Relaxed surfaces of MnFeAl12 (Amm2)

Miller indices refer to the conventional cell with roughly a = 8.7 Å, b = 7.4 Å, c = 6.4 Å. A slab's termination, or an adsorbate's site, needn't be the most stable one. Unless it was free, the lattice is the bulk crystal's, which may come from another functional.

A (021) slab (96 Al, 8 Fe and 8 Mn atoms, net moment 1.8 μB), relaxed in r2SCAN with the first 42 atoms held:
112
Lattice="8.7195 0 0 0 14.8177 0 0 0 26.9101" pbc="T T F"
Al 4.36 10.367 11.343
Al 2.191 5.081 11.355
Al 6.528 5.081 11.355
Al 3.041 7.703 11.37
Al 5.679 7.703 11.37
Al 0 3.397 11.6
Mn 0 0.898 11.721
Fe 4.36 1.326 11.97
Al 4.36 13.638 12.088
Al 0 6.67 12.343
Al 1.314 9.314 12.306
Al 7.406 9.314 12.306
Al 2.191 11.93 12.318
Al 6.528 11.93 12.318
Al 2.191 0.441 12.965
Al 6.528 0.441 12.965
Al 3.041 3.062 12.979
Al 5.679 3.062 12.979
Al 4.36 5.726 12.953
Al 0 13.574 13.21
Mn 0 11.075 13.331
Fe 4.36 11.503 13.579
Al 4.36 8.997 13.698
Al 1.314 4.673 13.916
Al 7.406 4.673 13.916
Al 2.191 7.289 13.928
Al 6.528 7.289 13.928
Al 0 2.029 13.953
Al 4.36 1.085 14.563
Al 2.191 10.618 14.575
Al 6.528 10.618 14.575
Al 3.041 13.239 14.589
Al 5.679 13.239 14.589
Al 0 8.934 14.82
Mn 0 6.434 14.941
Fe 4.36 6.862 15.189
Al 4.36 4.357 15.308
Al 1.314 0.033 15.526
Al 7.406 0.033 15.526
Al 2.191 2.649 15.538
Al 6.528 2.649 15.538
Al 0 12.206 15.563
Fe 4.36 0.273 7.295
Al 4.36 12.654 7.324
Al 1.457 8.43 7.468
Al 7.262 8.43 7.468
Al 2.17 11.089 7.51
Al 6.55 11.089 7.51
Al 0 6.168 7.66
Al 3.031 2.18 7.998
Al 5.689 2.18 7.998
Al 2.154 14.35 8.023
Al 6.566 14.35 8.023
Al 4.36 4.609 8.292
Al 0 12.661 8.417
Mn 0 10.154 8.491
Fe 4.36 10.676 8.83
Al 4.36 8.228 8.875
Al 0 1.168 9.019
Al 1.335 3.779 8.977
Al 7.384 3.779 8.977
Al 2.282 6.436 9.059
Al 6.437 6.436 9.059
Al 4.36 0.243 9.777
Al 2.199 9.761 9.763
Al 6.52 9.761 9.763
Al 3.067 12.398 9.805
Al 5.652 12.398 9.805
Al 0 8.036 9.959
Mn 0 5.513 10.051
Fe 4.36 5.974 10.341
Al 4.36 3.388 10.549
Al 1.296 13.993 10.63
Al 7.423 13.993 10.63
Al 2.191 1.773 10.698
Al 6.528 1.773 10.698
Al 0 11.312 10.767
Al 4.36 11.253 16.143
Al 2.19 5.951 16.199
Al 6.529 5.951 16.199
Al 3.063 8.559 16.278
Al 5.657 8.559 16.278
Al 0 4.363 16.385
Mn 0 1.795 16.567
Fe 4.36 2.231 16.797
Al 4.36 14.534 16.933
Al 1.292 10.158 17.141
Al 7.428 10.158 17.141
Al 2.202 12.788 17.123
Al 6.518 12.788 17.123
Al 0 7.513 17.166
Al 2.124 1.308 17.809
Al 6.595 1.308 17.809
Al 4.36 6.542 17.846
Al 3.035 3.937 17.934
Al 5.684 3.937 17.934
Al 0 14.446 18.013
Mn 0 11.986 18.201
Fe 4.36 12.439 18.329
Al 4.36 9.954 18.492
Al 0 3.133 18.641
Al 1.323 5.547 18.931
Al 7.397 5.547 18.931
Al 2.256 8.239 18.935
Al 6.464 8.239 18.935
Al 4.36 1.636 19.231
Al 2.293 11.456 19.407
Al 6.426 11.456 19.407
Al 2.922 14.112 19.36
Al 5.798 14.112 19.36
Al 0 9.962 19.693
Mn 0 7.481 19.767

A (001) slab (48 Al, 4 Fe and 4 Mn atoms, net moment 0.2 μB), relaxed in r2SCAN with the first 20 atoms held:
56
Lattice="7.4492 0 0 0 8.7195 0 0 0 26.58" pbc="T T F"
Mn 3.725 0 11.445
Al 2.419 2.191 11.675
Al 5.03 2.191 11.675
Al 2.419 6.528 11.675
Al 5.03 6.528 11.675
Fe 3.725 4.36 11.94
Al 0 1.314 12.61
Al 0 7.406 12.61
Al 1.362 4.36 13.035
Al 6.087 4.36 13.035
Al 2.364 0 13.545
Al 5.085 0 13.545
Al 3.725 3.041 13.948
Al 3.725 5.679 13.948
Mn 0 0 14.647
Al 1.305 2.191 14.877
Al 6.144 2.191 14.877
Al 1.305 6.528 14.877
Al 6.144 6.528 14.877
Fe 0 4.36 15.142
Al 2.421 0 7.178
Al 5.028 0 7.178
Al 3.725 3.032 7.347
Al 3.725 5.688 7.347
Mn 0 0 8.117
Al 1.3 2.261 8.282
Al 6.149 2.261 8.282
Al 1.3 6.459 8.282
Al 6.149 6.459 8.282
Fe 0 4.36 8.798
Al 3.725 1.363 9.387
Al 3.725 7.357 9.387
Al 2.376 4.36 9.735
Al 5.074 4.36 9.735
Al 1.403 0 10.269
Al 6.046 0 10.269
Al 0 3.011 10.704
Al 0 5.708 10.704
Al 3.725 1.353 15.869
Al 3.725 7.366 15.869
Al 2.338 4.36 16.263
Al 5.111 4.36 16.263
Al 1.335 0 16.847
Al 6.114 0 16.847
Al 0 3.008 17.15
Al 0 5.712 17.15
Mn 3.725 0 17.956
Al 2.409 2.187 18.225
Al 5.041 2.187 18.225
Al 2.409 6.532 18.225
Al 5.041 6.532 18.225
Fe 3.725 4.36 18.363
Al 0 1.352 19.225
Al 0 7.368 19.225
Al 1.314 4.36 19.357
Al 6.135 4.36 19.357

A (320) slab (120 Al, 10 Fe and 10 Mn atoms), relaxed in r2SCAN:
140
Lattice="6.4046 0 0 0 28.3467 0 0 0 25.737" pbc="T T F"
Al 4.315 0.736 7.184
Al 1.053 14.83 7.187
Al 0.101 2.404 7.529
Fe 3.378 5.826 7.524
Al 3.252 16.523 7.49
Al 5.434 12.96 7.609
Al 2.262 27.212 7.601
Al 5.763 5.026 7.696
Al 2.566 19.192 7.719
Al 3.702 3.262 7.848
Al 1.203 6.934 7.967
Al 0.527 17.317 7.994
Al 4.577 20.949 8.053
Mn 0.106 0.057 8.31
Al 2.558 9.254 8.343
Mn 3.265 14.171 8.278
Al 5.795 23.468 8.255
Al 1.701 21.879 8.418
Al 3.299 24.89 8.421
Al 4.898 7.639 8.493
Al 0.084 10.669 8.458
Al 2.207 1.251 8.974
Al 1.55 4.274 9.019
Al 3.478 11.678 9.037
Al 5.363 15.322 9.01
Al 0.317 25.889 9.017
Al 4.509 18.196 9.237
Al 4.454 27.362 9.248
Al 1.223 13.151 9.273
Al 0.461 19.546 9.503
Fe 3.707 22.782 9.489
Fe 0.464 8.59 9.57
Al 5.161 1.731 9.802
Al 3.883 5.272 9.795
Al 1.997 15.857 9.84
Al 3.226 20.436 10.288
Al 5.756 21.907 10.333
Al 0.059 6.218 10.352
Al 2.515 7.617 10.358
Al 4.712 9.538 10.4
Al 1.556 23.757 10.371
Mn 6.386 17.166 10.512
Mn 3.183 2.993 10.574
Al 5.705 12.225 10.686
Al 2.529 26.44 10.676
Al 1.598 10.451 10.814
Al 3.492 13.776 10.811
Al 4.836 24.666 10.752
Al 0.276 27.957 10.823
Al 1.033 2.227 11.287
Al 4.254 16.398 11.358
Al 2.093 18.141 11.414
Al 3.361 0.544 11.484
Al 0.122 14.705 11.477
Al 5.302 3.876 11.594
Fe 0.521 25.657 11.743
Fe 3.692 11.469 11.755
Al 2.01 4.887 11.86
Al 5.257 19.101 11.857
Al 1.087 20.93 11.878
Al 4.31 6.798 11.976
Al 0.366 8.234 12.022
Al 3.613 22.44 11.951
Al 1.561 12.57 12.53
Al 4.794 26.737 12.543
Al 0.029 23.348 12.639
Al 3.243 9.149 12.68
Al 5.689 10.638 12.833
Mn 3.151 20.064 12.823
Al 2.528 24.818 12.801
Al 5.73 1.103 12.938
Mn 6.353 5.857 12.916
Al 2.486 15.283 12.907
Al 3.232 2.573 13.101
Al 0.041 16.771 13.06
Al 4.764 13.35 13.209
Al 1.592 27.531 13.196
Al 3.569 17.686 13.717
Al 0.41 3.481 13.789
Al 1.107 19.123 13.763
Al 4.289 4.991 13.861
Al 2.054 6.82 13.882
Al 5.213 21.034 13.879
Fe 3.724 0.264 13.996
Fe 0.49 14.452 13.984
Al 2.1 22.045 14.146
Al 5.295 7.78 14.325
Al 3.324 11.216 14.262
Al 0.158 25.377 14.256
Al 1.052 9.523 14.381
Al 4.235 23.694 14.451
Al 0.29 12.145 14.929
Al 4.8 15.47 14.925
Al 3.479 26.311 14.916
Al 1.633 1.255 14.988
Al 2.502 13.696 15.053
Al 5.731 27.827 15.064
Mn 3.183 8.755 15.227
Mn 6.386 22.928 15.166
Al 1.51 16.383 15.34
Al 4.758 2.164 15.369
Al 2.554 4.014 15.407
Al 5.718 18.304 15.382
Al 3.261 19.702 15.387
Al 0.024 5.485 15.451
Al 5.199 10.064 15.899
Al 0.68 20.649 15.944
Al 1.959 24.19 15.937
Al 3.664 6.375 16.236
Fe 3.667 17.331 16.17
Fe 0.505 3.139 16.25
Al 1.307 7.725 16.502
Al 4.426 12.77 16.466
Al 1.251 26.905 16.491
Al 3.52 0.032 16.722
Al 2.161 10.599 16.73
Al 0.276 14.243 16.702
Al 4.752 21.647 16.719
Al 5.409 24.669 16.765
Al 1.696 18.282 17.246
Al 0.096 1.031 17.318
Al 4.904 4.042 17.321
Al 3.286 15.251 17.281
Al 5.761 16.667 17.397
Mn 3.308 25.863 17.429
Al 2.592 2.452 17.484
Mn 0.062 11.75 17.461
Al 1.375 4.972 17.686
Al 3.729 8.604 17.746
Al 4.406 18.988 17.772
Al 0.5 22.659 17.891
Al 5.768 6.728 18.021
Al 2.56 20.895 18.043
Al 2.231 12.961 18.13
Al 5.465 27.055 18.138
Al 0.049 9.398 18.249
Fe 0.176 20.095 18.215
Al 3.303 23.517 18.21
Al 4.255 11.091 18.553
Al 1.113 25.185 18.555

A (320) slab (120 Al, 10 Fe and 10 Mn atoms), relaxed in r2SCAN with the first 52 atoms held:
140
Lattice="6.4046 0 0 0 28.3467 0 0 0 25.6309" pbc="T T F"
Al 4.37 6.681 10.687
Al 1.168 20.854 10.687
Al 0.233 8.25 10.798
Al 3.435 22.423 10.798
Al 2.102 4.8 10.886
Al 5.305 18.973 10.886
Al 1.593 12.565 11.415
Al 4.796 26.738 11.415
Al 3.435 9.128 11.484
Al 0.233 23.301 11.484
Al 5.708 10.68 11.617
Al 2.506 24.853 11.617
Mn 0.002 5.873 11.723
Mn 3.205 20.046 11.723
Al 5.708 1.065 11.829
Al 2.506 15.239 11.829
Al 3.435 2.617 11.962
Al 4.796 13.354 12.031
Al 0.233 16.791 11.962
Al 1.593 27.527 12.031
Al 0.233 3.496 12.647
Al 2.102 6.945 12.56
Al 3.435 17.669 12.647
Al 5.305 21.119 12.56
Al 4.37 5.064 12.759
Al 1.168 19.238 12.759
Fe 3.7 0.254 12.868
Fe 0.497 14.428 12.868
Al 1.168 9.617 12.978
Al 4.37 23.791 12.978
Al 3.435 11.186 13.09
Al 0.233 25.359 13.09
Al 5.305 7.736 13.177
Al 2.102 21.91 13.177
Al 1.593 1.328 13.706
Al 4.796 15.501 13.706
Al 0.233 12.064 13.775
Al 3.435 26.238 13.775
Al 2.506 13.616 13.908
Al 5.708 27.79 13.908
Mn 3.205 8.809 14.014
Mn 0.002 22.982 14.014
Al 2.506 4.002 14.12
Al 5.708 18.175 14.12
Al 4.796 2.117 14.322
Al 0.233 5.554 14.253
Al 1.593 16.29 14.322
Al 3.435 19.727 14.253
Al 3.435 6.432 14.939
Al 5.305 9.882 14.851
Al 0.233 20.605 14.939
Al 2.102 24.055 14.851
Mn 0.254 0.161 7.106
Mn 3.457 14.335 7.106
Al 2.567 9.291 7.241
Al 5.769 23.464 7.241
Al 0.256 10.818 7.437
Al 3.458 24.991 7.437
Al 4.712 7.553 7.567
Al 1.51 21.726 7.567
Al 1.07 13.412 7.774
Al 4.272 27.585 7.774
Al 2.443 1.279 7.927
Al 3.402 11.759 7.894
Al 5.645 15.452 7.927
Al 0.199 25.933 7.894
Al 1.162 3.732 8.343
Al 4.364 17.905 8.343
Fe 0.427 8.636 8.398
Fe 3.629 22.809 8.398
Al 5.213 1.965 8.454
Al 3.59 5.18 8.463
Al 2.011 16.139 8.454
Al 0.388 19.354 8.463
Al 0.205 6.16 9.008
Al 3.407 20.333 9.008
Al 4.723 9.705 9.147
Al 1.521 23.879 9.147
Al 2.458 7.621 9.26
Al 5.66 21.795 9.26
Mn 3.234 2.992 9.505
Al 5.686 12.374 9.478
Mn 0.031 17.166 9.505
Al 2.484 26.548 9.478
Al 3.29 13.813 9.653
Al 0.088 27.986 9.653
Al 1.659 10.402 9.773
Al 4.861 24.575 9.773
Al 3.538 0.576 10.294
Al 5.384 3.993 10.266
Al 0.336 14.749 10.294
Al 2.182 18.166 10.266
Al 1.172 2.081 10.385
Al 4.374 16.254 10.385
Fe 3.718 11.524 10.607
Fe 0.516 25.698 10.607
Fe 0.504 3.147 15.145
Al 1.182 7.992 15.079
Fe 3.706 17.32 15.145
Al 4.384 22.166 15.079
Al 4.364 12.574 15.322
Al 1.161 26.748 15.322
Al 0.34 14.119 15.412
Al 3.543 28.293 15.412
Al 2.178 10.664 15.469
Al 5.38 24.837 15.469
Al 4.822 4.319 15.888
Al 1.62 18.493 15.888
Al 0.114 0.83 16.184
Mn 0.032 11.702 16.24
Al 3.316 15.004 16.184
Mn 3.234 25.875 16.24
Al 2.458 2.295 16.288
Al 5.661 16.469 16.288
Al 5.663 7.061 16.458
Al 2.461 21.235 16.458
Al 1.538 4.982 16.598
Al 4.74 19.155 16.598
Al 3.439 8.537 16.74
Al 0.236 22.711 16.74
Al 2.069 12.744 17.197
Al 5.271 26.918 17.197
Fe 3.643 6.055 17.348
Al 0.347 9.492 17.282
Fe 0.441 20.229 17.348
Al 3.55 23.665 17.282
Al 4.338 10.996 17.427
Al 1.136 25.17 17.427
Al 0.048 3.003 17.701
Al 5.462 13.597 17.67
Al 3.25 17.177 17.701
Al 2.26 27.771 17.67
Al 4.284 1.213 17.925
Al 1.082 15.386 17.925
Al 1.522 7.151 18.16
Al 4.724 21.324 18.16
Al 3.532 3.849 18.26
Al 0.33 18.023 18.26
Al 5.791 5.439 18.509
Al 2.589 19.612 18.509

A (111) slab with O added as an adsorbate (48 Al, 4 Fe, 4 Mn and 1 O atoms), relaxed in RPBE with the first 28 atoms held:
57
Lattice="9.9587 0 0 4.25 10.1258 0 0 0 21.6451" pbc="T T F"
Al 0.686 1.464 5.97
Al 5.666 1.464 5.97
Al 2.096 3.99 5.993
Al 7.076 3.99 5.993
Al 6.48 7.251 6.3
Al 11.459 7.251 6.3
Al 8.746 8.987 6.324
Al 13.726 8.987 6.324
Al 3.874 6.049 6.547
Al 8.853 6.049 6.547
Fe 4.652 3.657 6.63
Fe 9.631 3.657 6.63
Al 3.274 1.737 7.127
Al 8.253 1.737 7.127
Al 6.252 9.66 7.461
Al 11.232 9.66 7.461
Al 5.826 5.283 8.166
Al 10.805 5.283 8.166
Mn 4.987 7.734 8.325
Mn 9.966 7.734 8.325
Al 3.309 4.087 8.521
Al 8.288 4.087 8.521
Al 5.73 2.505 8.624
Al 10.71 2.505 8.624
Al 8.802 10.001 8.815
Al 13.782 10.001 8.815
Al 7.533 7.385 8.952
Al 12.512 7.385 8.952
Al 2.845 1.669 10.225
Al 7.789 1.708 10.306
Al 5.823 9.183 10.263
Al 10.881 9.227 10.257
Al 4.702 6.518 10.505
Al 9.691 6.583 10.522
Al 2.174 5.013 10.603
Al 7.108 4.952 10.616
Fe 5.336 1.252 10.757
Fe 10.352 1.306 10.867
Al 9.673 3.78 10.908
Al 4.671 3.673 11.049
Al 8.408 9.478 11.596
Al 13.284 9.631 11.852
Al 7.141 7.309 11.996
Al 12.132 7.335 11.968
Mn 10.752 5.388 12.544
Al 1.643 2.977 12.598
Mn 5.747 5.415 12.551
Al 1.657 0.12 12.766
Al 6.471 0.306 12.893
Al 3.991 1.683 12.948
Al 8.953 2.016 12.868
Al 6.429 3.058 13.029
Al 8.302 5.055 13.141
Al 3.335 5.112 13.179
Al 4.745 7.636 13.168
Al 9.737 7.605 13.176
O 5.569 1.644 13.938

A (111) slab with O added as an adsorbate (48 Al, 4 Fe, 4 Mn and 1 O atoms), relaxed in RPBE with the first 28 atoms held:
57
Lattice="9.9587 0 0 4.25 10.1258 0 0 0 21.6451" pbc="T T F"
Al 3.268 5.036 5.975
Al 8.247 5.036 5.975
Al 4.706 7.591 5.975
Al 9.686 7.591 5.975
Al 1.602 0.085 6.32
Al 6.582 0.085 6.32
Al 3.937 1.799 6.27
Al 8.917 1.799 6.27
Al 1.52 2.95 6.533
Al 6.5 2.95 6.533
Mn 5.697 5.355 6.6
Mn 10.677 5.355 6.6
Al 7.1 7.282 7.139
Al 12.079 7.282 7.139
Al 8.346 9.51 7.461
Al 13.325 9.51 7.461
Al 4.552 3.728 8.186
Al 9.532 3.728 8.186
Fe 5.374 1.28 8.321
Fe 10.353 1.28 8.321
Al 2.082 4.934 8.525
Al 7.061 4.934 8.525
Al 4.634 6.512 8.625
Al 9.614 6.512 8.625
Al 5.826 9.161 8.821
Al 10.805 9.161 8.821
Al 2.833 1.631 8.952
Al 7.813 1.631 8.952
Al 12.475 7.348 10.209
Al 7.49 7.368 10.234
Al 8.72 9.938 10.23
Al 13.737 9.927 10.253
Al 5.677 2.425 10.514
Al 10.654 2.434 10.518
Al 3.24 3.974 10.574
Al 8.246 4.057 10.573
Al 5.716 5.227 10.906
Al 10.733 5.251 10.946
Mn 4.964 7.718 10.918
Mn 9.941 7.716 10.888
Al 11.177 9.644 11.75
Al 8.181 1.748 11.912
Al 3.212 1.651 11.965
Al 6.067 9.59 12.111
Fe 4.595 3.621 12.484
Fe 9.574 3.633 12.491
Al 3.831 5.995 12.569
Al 8.86 6.004 12.628
Al 6.465 7.049 12.834
Al 13.574 8.824 12.791
Al 8.678 8.978 12.773
Al 11.396 7.191 12.878
Al 2.074 3.992 13.124
Al 7.026 4.001 13.109
Al 5.607 1.476 13.181
Al 10.608 1.647 13.271
O 4.794 9.988 13.603

A (111) slab with O added as an adsorbate (48 Al, 4 Fe, 4 Mn and 1 O atoms), relaxed in RPBE with the first 28 atoms held:
57
Lattice="9.9587 0 0 4.25 10.1258 0 0 0 21.6451" pbc="T T F"
Al 0.686 1.464 5.97
Al 5.666 1.464 5.97
Al 2.096 3.99 5.993
Al 7.076 3.99 5.993
Al 6.48 7.251 6.3
Al 11.459 7.251 6.3
Al 8.746 8.987 6.324
Al 13.726 8.987 6.324
Al 3.874 6.049 6.547
Al 8.853 6.049 6.547
Fe 4.652 3.657 6.63
Fe 9.631 3.657 6.63
Al 3.274 1.737 7.127
Al 8.253 1.737 7.127
Al 6.252 9.66 7.461
Al 11.232 9.66 7.461
Al 5.826 5.283 8.166
Al 10.805 5.283 8.166
Mn 4.987 7.734 8.325
Mn 9.966 7.734 8.325
Al 3.309 4.087 8.521
Al 8.288 4.087 8.521
Al 5.73 2.505 8.624
Al 10.71 2.505 8.624
Al 8.802 10.001 8.815
Al 13.782 10.001 8.815
Al 7.533 7.385 8.952
Al 12.512 7.385 8.952
Al 7.846 1.674 10.211
Al 5.898 9.21 10.24
Al 10.832 9.216 10.243
Al 2.868 1.66 10.268
Al 4.692 6.594 10.526
Al 9.679 6.567 10.524
Al 2.116 4.94 10.587
Al 7.131 5.061 10.586
Fe 10.368 1.283 10.836
Fe 5.397 1.289 10.896
Al 4.676 3.792 10.873
Al 9.589 3.733 10.959
Al 13.379 9.498 11.689
Al 12.142 7.257 11.919
Al 7.151 7.379 11.987
Al 8.505 9.609 12.13
Mn 5.744 5.375 12.531
Mn 10.72 5.374 12.522
Al 6.587 3.001 12.552
Al 1.505 2.985 12.662
Al 1.641 0.106 12.787
Al 6.763 0.221 12.754
Al 8.996 1.792 12.919
Al 3.972 2.081 12.85
Al 3.299 5.025 13.145
Al 8.276 5.057 13.156
Al 4.745 7.575 13.183
Al 9.718 7.422 13.277
O 9.82 9.216 13.581

A (111) slab (48 Al, 4 Fe and 4 Mn atoms), relaxed in RPBE with the first 28 atoms held:
56
Lattice="9.9587 0 0 4.25 10.1258 0 0 0 21.6451" pbc="T T F"
Al 3.268 5.036 5.975
Al 8.247 5.036 5.975
Al 4.706 7.591 5.975
Al 9.686 7.591 5.975
Al 1.602 0.085 6.32
Al 6.582 0.085 6.32
Al 3.937 1.799 6.27
Al 8.917 1.799 6.27
Al 1.52 2.95 6.533
Al 6.5 2.95 6.533
Mn 5.697 5.355 6.6
Mn 10.677 5.355 6.6
Al 7.1 7.282 7.139
Al 12.079 7.282 7.139
Al 8.346 9.51 7.461
Al 13.325 9.51 7.461
Al 4.552 3.728 8.186
Al 9.532 3.728 8.186
Fe 5.374 1.28 8.321
Fe 10.353 1.28 8.321
Al 2.082 4.934 8.525
Al 7.061 4.934 8.525
Al 4.634 6.512 8.625
Al 9.614 6.512 8.625
Al 5.826 9.161 8.821
Al 10.805 9.161 8.821
Al 2.833 1.631 8.952
Al 7.813 1.631 8.952
Al 7.503 7.345 10.214
Al 12.48 7.345 10.217
Al 8.72 9.939 10.223
Al 13.698 9.936 10.223
Al 5.689 2.438 10.517
Al 10.667 2.439 10.515
Al 3.261 3.99 10.582
Al 8.243 3.997 10.581
Mn 4.964 7.72 10.891
Mn 9.943 7.719 10.897
Al 5.753 5.256 10.956
Al 10.735 5.259 10.961
Al 6.189 9.668 11.664
Al 11.169 9.664 11.67
Al 3.272 1.685 12.047
Al 8.249 1.686 12.036
Fe 4.621 3.63 12.491
Fe 9.601 3.628 12.49
Al 3.847 6.018 12.596
Al 8.829 6.014 12.603
Al 6.476 7.234 12.838
Al 11.454 7.236 12.848
Al 8.692 9.026 12.78
Al 13.677 9.018 12.781
Al 2.069 3.974 13.121
Al 7.049 3.972 13.119
Al 0.682 1.473 13.198
Al 5.662 1.474 13.199

A (111) slab (48 Al, 4 Fe and 4 Mn atoms), relaxed in RPBE with the first 28 atoms held:
56
Lattice="9.9587 0 0 4.25 10.1258 0 0 0 21.6451" pbc="T T F"
Al 0.686 1.464 5.97
Al 5.666 1.464 5.97
Al 2.096 3.99 5.993
Al 7.076 3.99 5.993
Al 6.48 7.251 6.3
Al 11.459 7.251 6.3
Al 8.746 8.987 6.324
Al 13.726 8.987 6.324
Al 3.874 6.049 6.547
Al 8.853 6.049 6.547
Fe 4.652 3.657 6.63
Fe 9.631 3.657 6.63
Al 3.274 1.737 7.127
Al 8.253 1.737 7.127
Al 6.252 9.66 7.461
Al 11.232 9.66 7.461
Al 5.826 5.283 8.166
Al 10.805 5.283 8.166
Mn 4.987 7.734 8.325
Mn 9.966 7.734 8.325
Al 3.309 4.087 8.521
Al 8.288 4.087 8.521
Al 5.73 2.505 8.624
Al 10.71 2.505 8.624
Al 8.802 10.001 8.815
Al 13.782 10.001 8.815
Al 7.533 7.385 8.952
Al 12.512 7.385 8.952
Al 2.854 1.678 10.24
Al 7.833 1.678 10.235
Al 5.886 9.204 10.235
Al 10.866 9.203 10.235
Al 4.689 6.569 10.525
Al 9.67 6.569 10.525
Al 2.125 5.013 10.594
Al 7.105 5.017 10.592
Fe 5.389 1.288 10.848
Fe 10.366 1.288 10.848
Al 4.627 3.746 10.953
Al 9.604 3.747 10.953
Al 8.394 9.513 11.664
Al 13.374 9.512 11.663
Al 7.112 7.33 12.033
Al 12.091 7.328 12.031
Mn 5.734 5.379 12.535
Mn 10.715 5.377 12.537
Al 1.559 2.972 12.612
Al 6.538 2.974 12.61
Al 1.647 0.067 12.781
Al 6.626 0.066 12.78
Al 3.962 1.817 12.876
Al 8.938 1.815 12.873
Al 3.303 5.057 13.149
Al 8.282 5.059 13.149
Al 4.718 7.595 13.191
Al 9.699 7.595 13.191

A (111) slab with CO added as an adsorbate (48 Al, 1 C, 4 Fe, 4 Mn and 1 O atoms), relaxed in RPBE with the first 28 atoms held:
58
Lattice="9.9587 0 0 4.25 10.1258 0 0 0 21.6451" pbc="T T F"
Al 0.686 1.464 5.97
Al 5.666 1.464 5.97
Al 2.096 3.99 5.993
Al 7.076 3.99 5.993
Al 6.48 7.251 6.3
Al 11.459 7.251 6.3
Al 8.746 8.987 6.324
Al 13.726 8.987 6.324
Al 3.874 6.049 6.547
Al 8.853 6.049 6.547
Fe 4.652 3.657 6.63
Fe 9.631 3.657 6.63
Al 3.274 1.737 7.127
Al 8.253 1.737 7.127
Al 6.252 9.66 7.461
Al 11.232 9.66 7.461
Al 5.826 5.283 8.166
Al 10.805 5.283 8.166
Mn 4.987 7.734 8.325
Mn 9.966 7.734 8.325
Al 3.309 4.087 8.521
Al 8.288 4.087 8.521
Al 5.73 2.505 8.624
Al 10.71 2.505 8.624
Al 8.802 10.001 8.815
Al 13.782 10.001 8.815
Al 7.533 7.385 8.952
Al 12.512 7.385 8.952
Al 2.854 1.648 10.207
Al 7.845 1.679 10.214
Al 5.871 9.175 10.249
Al 10.884 9.21 10.226
Al 4.648 6.569 10.517
Al 9.669 6.579 10.533
Al 2.118 5.044 10.58
Al 7.089 5.008 10.592
Fe 5.4 1.291 10.848
Fe 10.379 1.3 10.877
Al 9.615 3.749 10.93
Al 4.581 3.729 10.972
Al 8.408 9.477 11.605
Al 13.356 9.524 11.63
Al 7.114 7.316 12.033
Al 12.078 7.352 12.089
Al 6.544 2.919 12.515
Mn 10.718 5.372 12.537
Al 1.573 2.968 12.576
Mn 5.756 5.339 12.684
Al 1.661 0.005 12.788
Al 6.619 0.01 12.796
Al 3.916 1.71 12.844
Al 8.917 1.822 12.861
Al 8.328 5.025 13.097
Al 3.277 5.053 13.107
Al 4.725 7.647 13.134
Al 9.674 7.586 13.212
C 5.859 5.13 14.48
O 5.932 5.009 15.65

A (111) slab with CO added as an adsorbate (48 Al, 1 C, 4 Fe, 4 Mn and 1 O atoms), relaxed in RPBE with the first 28 atoms held:
58
Lattice="9.9587 0 0 4.25 10.1258 0 0 0 21.6451" pbc="T T F"
Al 0.686 1.464 5.97
Al 5.666 1.464 5.97
Al 2.096 3.99 5.993
Al 7.076 3.99 5.993
Al 6.48 7.251 6.3
Al 11.459 7.251 6.3
Al 8.746 8.987 6.324
Al 13.726 8.987 6.324
Al 3.874 6.049 6.547
Al 8.853 6.049 6.547
Fe 4.652 3.657 6.63
Fe 9.631 3.657 6.63
Al 3.274 1.737 7.127
Al 8.253 1.737 7.127
Al 6.252 9.66 7.461
Al 11.232 9.66 7.461
Al 5.826 5.283 8.166
Al 10.805 5.283 8.166
Mn 4.987 7.734 8.325
Mn 9.966 7.734 8.325
Al 3.309 4.087 8.521
Al 8.288 4.087 8.521
Al 5.73 2.505 8.624
Al 10.71 2.505 8.624
Al 8.802 10.001 8.815
Al 13.782 10.001 8.815
Al 7.533 7.385 8.952
Al 12.512 7.385 8.952
Al 7.884 1.622 10.14
Al 2.858 1.643 10.208
Al 10.87 9.203 10.218
Al 5.891 9.169 10.266
Al 4.636 6.591 10.547
Al 9.657 6.568 10.539
Al 7.094 5.096 10.585
Al 12.056 5.053 10.569
Fe 10.391 1.293 10.838
Fe 5.416 1.304 10.88
Al 4.577 3.723 10.939
Al 9.575 3.728 10.974
Al 13.398 9.505 11.595
Al 8.409 9.507 11.657
Al 12.036 7.394 12.074
Al 7.082 7.338 12.163
Al 6.729 2.924 12.274
Al 1.625 2.982 12.541
Mn 10.714 5.385 12.532
Mn 5.693 5.206 12.68
Al 6.66 0.01 12.763
Al 1.655 0.092 12.806
Al 3.977 1.78 12.925
Al 9.007 1.769 12.892
Al 3.221 5.198 13.111
Al 8.334 5.055 13.154
Al 9.667 7.593 13.236
Al 4.686 7.665 13.195
C 5.255 3.977 13.847
O 4.875 2.922 14.423
